Relaxed surfaces of Ni17B8 (Fm-3m)

Miller indices refer to the conventional cell with roughly a = 9.7 Å. A slab's termination, or an adsorbate's site, needn't be the most stable one. Unless it was free, the lattice is the bulk crystal's, which may come from another functional.

A (111) slab (32 B and 68 Ni atoms), relaxed in r2SCAN:
100
Lattice="6.9128 0 0 0 11.9734 0 0 0 25.2686" pbc="T T F"
Ni 0 0.021 6.825
Ni 3.456 2.014 7.784
Ni 1.731 5.015 7.823
Ni 5.182 5.015 7.823
Ni 3.456 7.949 7.825
Ni 0 7.97 7.816
Ni 0 2.069 7.853
Ni 1.762 10.932 7.859
Ni 5.151 10.932 7.859
B 1.721 1.006 8.403
B 5.192 1.006 8.403
B 0 4.047 8.413
B 3.456 9.916 8.412
B 0 9.968 8.433
B 3.456 4.005 8.462
B 1.728 6.973 8.483
B 5.185 6.973 8.483
Ni 0 0.005 9.15
Ni 3.456 0.043 9.101
Ni 1.76 3.008 9.113
Ni 5.153 3.008 9.113
Ni 0 6.004 9.14
Ni 1.718 8.94 9.135
Ni 5.195 8.94 9.135
Ni 3.456 5.981 9.152
Ni 0 3.97 10.416
Ni 3.456 10.006 10.399
Ni 1.74 1.019 10.498
Ni 5.173 1.019 10.498
Ni 3.456 3.968 10.537
Ni 0 9.965 10.513
Ni 1.709 6.981 10.551
Ni 5.204 6.981 10.551
B 0 0.007 11.17
B 1.708 2.996 11.231
B 5.205 2.996 11.231
B 0 5.948 11.249
B 3.456 5.979 11.187
B 1.752 9.004 11.238
B 5.161 9.004 11.238
B 3.456 11.964 11.219
Ni 0 1.875 11.903
Ni 3.456 1.986 11.873
Ni 1.828 5.029 11.904
Ni 5.085 5.029 11.904
Ni 3.456 7.869 11.898
Ni 0 7.993 11.884
Ni 1.626 11.052 11.897
Ni 5.287 11.052 11.897
Ni 0 3.984 12.647
Ni 3.456 9.985 12.621
Ni 0 0.01 13.396
Ni 3.456 0.12 13.366
Ni 1.831 2.917 13.371
Ni 5.082 2.917 13.371
Ni 3.456 5.976 13.385
Ni 0 6.1 13.371
Ni 1.629 8.94 13.365
Ni 5.284 8.94 13.365
B 0 2.005 14.05
B 1.705 4.965 14.031
B 5.208 4.965 14.031
B 3.456 8.021 14.02
B 1.748 10.973 14.038
B 5.164 10.973 14.038
B 3.456 1.989 14.098
B 0 7.99 14.082
Ni 1.748 6.988 14.718
Ni 5.165 6.988 14.718
Ni 0 10.001 14.732
Ni 1.717 0.977 14.77
Ni 5.196 0.977 14.77
Ni 3.456 4.004 14.756
Ni 0 3.962 14.87
Ni 3.456 9.999 14.853
Ni 3.456 1.991 16.119
Ni 1.738 5.029 16.134
Ni 5.174 5.029 16.134
Ni 0 7.988 16.117
Ni 3.456 7.965 16.129
Ni 0 1.952 16.167
Ni 1.696 10.961 16.156
Ni 5.217 10.961 16.156
B 3.456 4.001 16.836
B 1.728 6.996 16.785
B 5.185 6.996 16.785
B 0 9.964 16.807
B 1.736 0.989 16.866
B 5.177 0.989 16.866
B 0 4.053 16.857
B 3.456 9.922 16.855
Ni 1.694 3.037 17.41
Ni 5.218 3.037 17.41
Ni 0 6.02 17.443
Ni 1.725 8.954 17.445
Ni 5.188 8.954 17.445
Ni 3.456 11.9 17.416
Ni 3.456 5.999 17.452
Ni 0 11.955 17.484
Ni 3.456 1.974 18.443

A (111) slab (16 B and 34 Ni atoms), relaxed in r2SCAN with the first 21 atoms held:
50
Lattice="6.9128 0 0 -3.4564 5.9867 0 0 0 24.5275" pbc="T T F"
Ni 0 3.991 10.401
Ni 1.757 1.015 10.506
Ni 5.156 1.015 10.506
Ni 3.456 3.958 10.506
B 0 0 11.223
B -1.714 3.002 11.235
B 1.714 3.002 11.235
B 0 5.97 11.235
Ni 0 1.885 11.89
Ni 3.456 1.996 11.893
Ni -1.824 5.044 11.89
Ni 1.824 5.044 11.89
Ni 0 3.991 12.634
Ni 0 0 13.375
Ni 3.456 0.11 13.379
Ni 1.824 2.938 13.379
Ni 5.089 2.938 13.379
B 0 2.012 14.034
B 3.456 1.996 14.045
B -1.714 4.981 14.034
B 1.714 4.981 14.034
Ni 0 0 6.82
Ni 0 2.037 7.848
Ni 3.456 1.996 7.782
Ni -1.692 4.968 7.848
Ni 1.692 4.968 7.848
B 1.721 0.993 8.411
B 5.192 0.993 8.411
B 0 3.991 8.418
B 3.456 4 8.411
Ni 3.456 0.032 9.116
Ni 1.756 2.977 9.116
Ni 5.157 2.977 9.116
Ni 0 0 9.173
Ni 1.708 0.986 14.731
Ni 5.205 0.986 14.731
Ni 3.456 4.015 14.731
Ni 0 3.991 14.855
Ni 0 1.98 16.142
Ni 3.456 1.996 16.108
Ni -1.742 4.997 16.142
Ni 1.742 4.997 16.142
B 1.727 0.997 16.788
B 5.185 0.997 16.788
B 3.456 3.992 16.788
B 0 3.991 16.857
Ni 0 0 17.445
Ni 3.456 0.007 17.425
Ni 1.735 2.99 17.425
Ni 5.178 2.99 17.425

A (110) slab (24 B and 51 Ni atoms), relaxed in r2SCAN with the first 37 atoms held:
75
Lattice="6.9128 0 0 0 9.7762 0 0 0 24.3493" pbc="T T F"
Ni 3.456 3.599 10.446
Ni 3.456 6.178 10.446
B 1.714 0 10.528
B 5.199 0 10.528
Ni 0 3.687 10.513
Ni 0 6.09 10.513
Ni 3.456 1.201 10.571
Ni 0 1.29 10.637
B 1.742 4.888 10.556
B 5.17 4.888 10.556
Ni 0 8.487 10.637
Ni 3.456 8.575 10.571
Ni 1.757 1.201 12.27
Ni 5.156 1.201 12.27
B 0 2.444 12.27
B 3.456 2.464 12.27
Ni 1.633 3.599 12.27
Ni 5.28 3.599 12.27
Ni 3.456 4.888 12.27
Ni 1.633 6.178 12.27
Ni 5.28 6.178 12.27
B 0 7.332 12.27
B 3.456 7.312 12.27
Ni 1.757 8.575 12.27
Ni 5.156 8.575 12.27
Ni 0 1.29 13.903
Ni 0 8.487 13.903
B 1.714 0 14.013
B 5.199 0 14.013
Ni 3.456 1.201 13.969
Ni 0 3.687 14.027
B 1.742 4.888 13.984
B 5.17 4.888 13.984
Ni 0 6.09 14.027
Ni 3.456 8.575 13.969
Ni 3.456 3.599 14.094
Ni 3.456 6.178 14.094
Ni 0 1.196 7.236
Ni 3.456 1.187 7.237
Ni 0 3.694 7.199
Ni 3.456 3.692 7.205
Ni 0 6.082 7.199
Ni 3.456 6.084 7.205
Ni 0 8.58 7.236
Ni 3.456 8.589 7.237
B 1.722 0 7.319
B 5.191 0 7.319
B 1.73 4.888 7.272
B 5.183 4.888 7.272
B 3.456 2.417 8.812
B 0 2.451 8.848
Ni 1.717 3.653 8.849
Ni 5.196 3.653 8.849
Ni 1.717 6.124 8.849
Ni 5.196 6.124 8.849
B 0 7.325 8.848
B 3.456 7.36 8.813
Ni 1.714 1.242 8.905
Ni 5.199 1.242 8.905
Ni 1.714 8.535 8.905
Ni 5.199 8.535 8.905
Ni 1.902 1.293 15.674
Ni 5.011 1.293 15.674
B 0 2.231 15.671
Ni 1.557 3.619 15.719
Ni 5.356 3.619 15.719
Ni 1.557 6.161 15.718
Ni 5.355 6.161 15.718
B 0 7.548 15.672
Ni 1.901 8.487 15.675
Ni 5.012 8.487 15.675
B 3.456 2.642 15.806
B 3.456 7.138 15.803
Ni 0 0.001 15.906
Ni 3.456 4.889 16.111

A (100) slab (24 B and 51 Ni atoms), relaxed in r2SCAN with the first 25 atoms held:
75
Lattice="6.9128 0 0 0 6.9128 0 0 0 27.4429" pbc="T T F"
B 1.742 1.742 11.878
B 5.17 1.742 11.878
Ni 3.456 3.456 11.878
B 1.742 5.17 11.878
B 5.17 5.17 11.878
Ni 1.699 0 13.08
Ni 5.214 0 13.08
Ni 0 1.699 13.08
Ni 0 5.214 13.08
Ni 3.456 1.633 13.168
Ni 1.633 3.456 13.168
Ni 5.28 3.456 13.168
Ni 3.456 5.28 13.168
B 0 0 14.342
B 3.456 0 14.322
B 0 3.456 14.322
B 3.456 3.456 14.302
Ni 1.824 0 15.477
Ni 5.089 0 15.477
Ni 0 1.824 15.477
Ni 0 5.089 15.477
Ni 3.456 1.757 15.565
Ni 1.757 3.456 15.565
Ni 5.156 3.456 15.565
Ni 3.456 5.156 15.565
Ni 0 0.29 6.685
B 1.572 1.627 7.28
B 5.34 1.627 7.281
B 1.671 5.274 7.331
B 5.242 5.274 7.331
Ni 3.456 1.738 8.06
Ni 1.728 3.468 8.093
Ni 5.185 3.468 8.093
Ni 3.456 5.195 8.116
Ni 1.743 0.012 8.317
Ni 5.169 0.013 8.318
Ni 0 5.219 8.258
Ni 0 1.8 8.411
B 3.456 3.45 9.332
B 3.456 0.01 9.381
B 0 3.533 9.388
B 0 0.019 9.585
Ni 3.458 1.661 10.523
Ni 1.649 3.46 10.54
Ni 5.264 3.463 10.54
Ni 3.455 5.269 10.55
Ni 1.725 0.009 10.707
Ni 5.188 0.007 10.707
Ni 6.912 1.731 10.742
Ni 0.001 5.206 10.691
B 1.681 1.7 16.598
B 5.214 1.686 16.598
B 1.702 5.23 16.599
B 5.227 5.211 16.599
Ni 0.001 6.91 16.889
Ni 1.895 0.426 18.085
Ni 3.92 1.768 18.058
Ni 6.489 1.889 18.085
Ni 1.779 2.995 18.057
Ni 5.144 3.911 18.056
Ni 0.435 5.02 18.088
Ni 3.003 5.137 18.056
Ni 5.028 6.478 18.091
B 0.004 6.91 19.091
B 3.461 3.453 19.238
B 0.004 3.453 19.309
B 3.46 6.91 19.31
Ni 5.227 0.509 20.213
Ni 0.515 1.687 20.211
Ni 2.964 1.724 20.225
Ni 5.19 2.958 20.224
Ni 1.732 3.95 20.224
Ni 3.957 5.182 20.224
Ni 6.405 5.221 20.213
Ni 1.693 6.398 20.211

A (331) slab (40 B and 85 Ni atoms), relaxed in r2SCAN:
125
Lattice="6.9128 0 0 3.4564 15.0662 0 0 0 24.6428" pbc="T T F"
Ni 3.456 11.109 7.129
Ni 1.646 3.593 7.163
Ni 5.266 3.593 7.163
Ni 6.913 11.087 7.153
B 6.913 2.298 7.421
B 3.456 2.467 7.387
Ni 3.456 15.049 7.394
B 5.178 9.989 7.454
B 8.648 9.989 7.454
Ni 1.869 1.282 7.642
Ni 5.044 1.282 7.642
Ni 6.913 8.75 7.608
Ni 3.456 8.776 7.668
Ni 3.456 6.343 7.958
Ni 6.913 6.204 8.099
Ni 5.298 13.82 8.142
Ni 8.528 13.82 8.142
B 3.456 12.765 8.331
B 6.913 12.641 8.409
B 1.736 5.116 8.531
B 5.177 5.116 8.531
Ni 3.456 3.903 8.675
Ni 5.157 11.534 8.721
Ni 8.668 11.534 8.721
Ni 6.913 3.926 8.787
Ni 6.913 1.525 9.27
Ni 3.456 1.574 9.334
Ni 5.175 9.136 9.262
Ni 8.651 9.136 9.262
B 6.913 7.964 9.418
B 1.756 0.358 9.485
B 5.157 0.358 9.485
B 3.456 7.857 9.516
Ni 3.456 14.246 9.719
Ni 1.576 6.807 9.785
Ni 5.336 6.807 9.785
Ni 6.913 14.281 9.808
Ni 3.456 5.639 10.071
Ni 3.456 11.891 10.339
Ni 6.913 11.939 10.272
Ni 1.663 4.289 10.469
Ni 5.25 4.289 10.469
B 6.913 3.102 10.635
B 3.456 3.169 10.666
B 5.203 10.713 10.664
B 8.622 10.713 10.664
Ni 1.725 1.937 10.912
Ni 5.188 1.937 10.912
Ni 6.913 9.403 10.86
Ni 3.456 9.553 10.871
Ni 5.178 14.663 11.417
Ni 8.648 14.663 11.417
Ni 6.913 7.129 11.592
Ni 3.456 7.278 11.587
B 3.456 13.487 11.643
B 6.913 13.444 11.745
B 1.746 5.969 11.774
B 5.167 5.969 11.774
Ni 5.078 12.356 12.035
Ni 8.748 12.356 12.035
Ni 3.456 4.746 12.14
Ni 6.913 4.78 12.095
Ni 6.913 11.101 12.321
Ni 3.456 2.356 12.547
Ni 6.913 2.39 12.503
Ni 5.078 9.847 12.608
Ni 8.748 9.847 12.608
B 1.711 1.168 12.868
B 5.202 1.168 12.868
B 6.913 8.759 12.897
B 3.456 8.716 13
Ni 3.456 0.008 13.051
Ni 3.456 14.924 13.056
Ni 1.735 7.54 13.225
Ni 5.178 7.54 13.225
Ni 1.731 5.2 13.731
Ni 5.181 5.2 13.731
Ni 3.456 12.65 13.771
Ni 6.913 12.8 13.783
B 3.456 4.035 14.008
B 6.913 3.968 13.977
B 5.203 11.49 13.978
B 8.622 11.49 13.978
Ni 1.793 2.848 14.174
Ni 5.12 2.848 14.174
Ni 3.456 10.311 14.303
Ni 6.913 10.264 14.371
Ni 6.913 1.498 14.572
Ni 6.913 7.922 14.835
Ni 1.88 0.33 14.858
Ni 5.033 0.33 14.858
Ni 3.456 7.957 14.924
B 3.456 14.345 15.127
B 1.701 6.779 15.158
B 5.212 6.779 15.158
B 6.913 14.239 15.225
Ni 6.913 5.562 15.309
Ni 3.456 5.612 15.373
Ni 5.175 13.067 15.381
Ni 8.651 13.067 15.381
Ni 3.456 3.211 15.856
Ni 5.157 10.668 15.922
Ni 8.668 10.668 15.922
Ni 6.913 3.234 15.968
B 1.72 2.02 16.112
B 5.192 2.02 16.112
B 6.913 9.562 16.234
B 3.456 9.438 16.312
Ni 3.456 0.933 16.544
Ni 5.298 8.383 16.501
Ni 8.528 8.383 16.501
Ni 6.913 0.794 16.685
Ni 1.587 5.854 17.001
Ni 5.326 5.854 17.001
Ni 3.456 13.427 16.975
Ni 6.913 13.453 17.035
B 3.456 4.839 17.222
Ni 3.456 7.154 17.249
B 5.178 12.214 17.188
B 8.648 12.214 17.188
B 6.913 4.67 17.256
Ni 1.81 3.544 17.479
Ni 5.103 3.544 17.479
Ni 3.456 11.094 17.514
Ni 6.913 11.116 17.49
